Relaxed structures: Fd-3m Bi2Ru2O7(100) on Fm-3m ZrN(100)

1 cell of Bi2Ru2O7(100) on 5 of ZrN(100), with [01-1] along [01-3]; the film is strained by −0.2% and −0.2% in the plane and +0.7% along its normal. The learned potential PET-MAD placed the film on the substrate, for up to three pairs of terminations. DFT then relaxed up to 6 Å on each side of the interface, with the rest of the substrate held and the rest of the film rigid, and the same atoms of each slab alone.

The interface (10 Bi, 30 N, 35 O, 10 Ru and 30 Zr atoms), relaxed in r2SCAN+rVV10:
115
Lattice="3.2387 6.4773 0 -6.4773 3.2387 0 0 0 40.32" pbc="T T F"
N -6.473 3.24 6.801
N -3.234 3.24 6.801
N 0.004 3.24 6.801
N -3.234 6.478 6.801
N 0.004 6.478 6.801
Zr -1.618 1.62 7.005
Zr -4.856 4.858 7.005
Zr -1.618 4.858 7.005
Zr 1.621 4.858 7.005
Zr -1.618 8.097 7.005
N -1.617 1.619 9.156
Zr -3.239 3.237 9.189
Zr -0.001 3.237 9.189
N -4.856 4.857 9.156
N -1.617 4.857 9.156
N 1.621 4.857 9.156
Zr -3.239 6.476 9.189
Zr 0 6.476 9.189
Zr 3.238 6.476 9.189
N -1.617 8.096 9.156
N 0 0 11.466
Zr -1.619 1.619 11.466
N -3.239 3.239 11.466
N 0 3.239 11.466
Zr -4.858 4.858 11.466
Zr -1.619 4.858 11.466
Zr 1.619 4.858 11.466
N -3.239 6.477 11.466
N 0 6.477 11.466
Zr -1.619 8.097 11.466
Zr 0 0 13.756
N -1.619 1.619 13.756
Zr -3.239 3.239 13.756
Zr 0 3.239 13.756
N -4.858 4.858 13.756
N -1.619 4.858 13.756
N 1.619 4.858 13.756
Zr -3.239 6.477 13.756
Zr 0 6.477 13.756
N -1.619 8.097 13.756
Zr -4.899 4.837 16.047
Zr -1.606 1.609 16.076
N -3.237 3.237 16.101
N 0 3.239 16.106
Zr -1.601 4.83 16.051
Zr 1.605 4.892 16.053
N -3.243 6.474 16.057
N 0 6.48 16.115
N 3.235 6.473 16.094
Zr -1.6 8.117 16.058
Zr -3.282 6.483 18.174
N -1.638 8.075 18.247
N -1.605 1.589 18.295
N -4.855 4.893 18.286
N -1.644 4.87 18.257
N 1.631 4.869 18.342
Zr -3.218 3.222 18.537
Zr -0.032 3.242 18.635
Zr 0.025 6.471 18.566
Zr -6.423 3.266 18.759
O -3.405 3.047 20.432
O -0.295 3.301 20.525
O -0.253 6.492 20.542
O -5.994 3.396 20.626
Bi -2.279 6.93 20.979
Ru -4.326 4.144 21.684
O -2.404 5.057 22.12
O -4.738 6.077 22.219
Bi 0.017 4.2 22.379
O -2.334 7.834 22.808
Bi -1.794 1.065 23.373
Ru -4.816 3.105 23.583
Ru -3.287 6.201 23.656
O -0.833 2.912 23.861
O 0 0.289 24.479
O -3.428 2.124 24.502
O -4.097 4.654 24.564
O -1.843 6.075 24.823
O -4.427 7.283 24.751
O 0.869 6.446 25.163
Ru -0.768 7.196 25.947
Bi 0.83 2.485 25.956
Bi -2.317 3.973 26.025
Ru 2.451 5.567 25.953
O -2.37 8.072 26.729
O -3.038 1.918 27.209
O 1.474 4.441 27.19
O -4.009 4.79 27.234
O -1.127 5.75 27.224
O -0.416 0.551 27.258
O -0.781 3.183 27.703
Ru -1.603 1.54 28.508
Bi -4.937 3.169 28.527
Ru 0.062 4.846 28.5
Bi -3.154 6.434 28.617
O 0.846 6.426 29.127
O -0.037 1.274 29.662
O -2.666 2.612 29.686
O 1.276 3.882 29.766
O -1.445 5.247 29.764
O -2.426 8.005 30.055
O -3.994 4.824 30.208
Ru 0.855 2.392 30.962
Ru -2.38 3.985 30.956
Bi 2.384 5.465 31.487
Bi -0.854 7.072 31.5
O -0.719 3.274 31.618
O 0.486 1.095 32.361
O -3.182 2.91 32.373
O 1.658 3.604 32.394
O -1.906 5.362 32.386
O -2.299 8.232 32.855
O 0.671 6.109 32.958
Ru -4.698 3.414 33.215
Bi -0.221 4.282 33.429

The strained slab of Fd-3m Bi2Ru2O7(100) alone (10 Bi, 35 O and 10 Ru atoms), relaxed in r2SCAN+rVV10:
55
Lattice="3.2387 6.4773 0 -6.4773 3.2387 0 0 0 25.6" pbc="T T F"
Bi -1.006 7.124 6.571
Ru -5.16 5.133 6.869
O 0.797 6.223 7.14
O -0.345 2.736 7.212
O -4.154 6.438 7.548
O -3.171 2.326 7.641
O -5.602 3.552 7.559
O -1.698 5.242 7.626
O -2.059 7.631 8.376
Bi -1.512 1.29 8.58
Bi 0.117 4.535 8.567
Ru -2.928 6.055 9.04
Ru -4.576 2.801 9.055
O -3.811 4.458 9.687
O -0.571 2.857 10.04
O -3.355 1.882 10.244
O -1.482 5.652 10.244
O -5.987 3.128 10.302
O -4.043 6.971 10.315
O 1.082 6.062 10.9
Bi -5.368 5.304 11.42
Bi -2.085 3.573 11.544
Ru -0.511 6.854 11.522
Ru -3.814 8.498 11.508
O -2.148 7.715 12.294
O -0.194 0.195 12.823
O -2.816 1.561 12.774
O 1.696 4.084 12.755
O -3.787 4.433 12.799
O -0.904 5.394 12.788
O -0.559 2.827 13.268
Ru -1.381 1.183 14.073
Bi -4.715 2.813 14.092
Ru 0.284 4.489 14.064
Bi -2.932 6.077 14.182
O 1.068 6.069 14.692
O 0.185 0.917 15.227
O -2.444 2.256 15.251
O 1.499 3.525 15.331
O -1.223 4.89 15.329
O -2.204 7.649 15.619
O -3.772 4.467 15.773
Ru -2.158 3.628 16.521
Ru -5.4 5.274 16.527
Bi -0.631 6.716 17.065
Bi -3.871 8.347 17.052
O -0.497 2.918 17.183
O -2.959 2.553 17.938
O -5.769 3.977 17.926
O -1.684 5.005 17.951
O -4.597 6.487 17.959
O -2.076 7.876 18.419
O 0.893 5.753 18.523
Ru -4.476 3.058 18.78
Bi 0.002 3.926 18.994
